Relaxed surfaces of Nb3AlC2 (P63/mmc)

Miller indices refer to the conventional cell with roughly a = 3.1 Å, c = 19.2 Å. A slab's termination, or an adsorbate's site, needn't be the most stable one. Unless it was free, the lattice is the bulk crystal's, which may come from another functional.

A (0001) slab with H added as an adsorbate (Al6C12HNb18), relaxed in RPBE with the first 27 atoms held:
37
Lattice="0 5.4309 0 -4.7033 2.7154 0 0 0 31.8424" pbc="T T F"
Al 0 0 6.152
Al -1.568 2.715 6.152
Al -3.136 5.431 6.152
Nb -3.136 1.81 8.398
Nb 0 1.81 8.398
Nb -1.568 4.526 8.398
C -1.568 0.905 9.64
C -3.136 3.621 9.64
C 0 3.621 9.64
Nb 0 0 10.972
Nb -1.568 2.715 10.972
Nb -3.136 5.431 10.972
C -3.136 1.81 12.303
C 0 1.81 12.303
C -1.568 4.526 12.303
Nb -1.568 0.905 13.539
Nb -3.136 3.621 13.539
Nb 0 3.621 13.539
Al 0 0 15.803
Al -1.568 2.715 15.803
Al -3.136 5.431 15.803
Nb -1.568 0.905 18.068
Nb -3.136 3.621 18.068
Nb 0 3.621 18.068
C -3.136 1.81 19.304
C 0 1.81 19.304
C -1.568 4.526 19.304
Nb 0 0 20.61
Nb -1.568 2.715 20.657
Nb -3.136 5.431 20.657
C -1.55 0.895 21.992
C -3.153 3.61 21.992
C 0 3.641 21.992
Nb -3.159 1.824 23.165
Nb 0 1.783 23.165
Nb -1.544 4.539 23.165
H 0 0 24.225

A (0001) slab with H added as an adsorbate (Al6C12HNb18), relaxed in RPBE with the first 27 atoms held:
37
Lattice="0 5.4309 0 -4.7033 2.7154 0 0 0 31.8424" pbc="T T F"
Al 0 0 6.152
Al -1.568 2.715 6.152
Al -3.136 5.431 6.152
Nb -3.136 1.81 8.398
Nb 0 1.81 8.398
Nb -1.568 4.526 8.398
C -1.568 0.905 9.64
C -3.136 3.621 9.64
C 0 3.621 9.64
Nb 0 0 10.972
Nb -1.568 2.715 10.972
Nb -3.136 5.431 10.972
C -3.136 1.81 12.303
C 0 1.81 12.303
C -1.568 4.526 12.303
Nb -1.568 0.905 13.539
Nb -3.136 3.621 13.539
Nb 0 3.621 13.539
Al 0 0 15.803
Al -1.568 2.715 15.803
Al -3.136 5.431 15.803
Nb -1.568 0.905 18.068
Nb -3.136 3.621 18.068
Nb 0 3.621 18.068
C -3.136 1.81 19.304
C 0 1.81 19.304
C -1.568 4.526 19.304
Nb -4.694 2.71 20.638
Nb -1.568 2.726 20.638
Nb -3.145 5.425 20.638
C -1.568 0.905 21.94
C -3.136 3.621 22.015
C 0 3.621 22.015
Nb -3.115 1.798 23.175
Nb -0.021 1.798 23.175
Nb -1.568 4.55 23.175
H -1.57 0.906 24.341
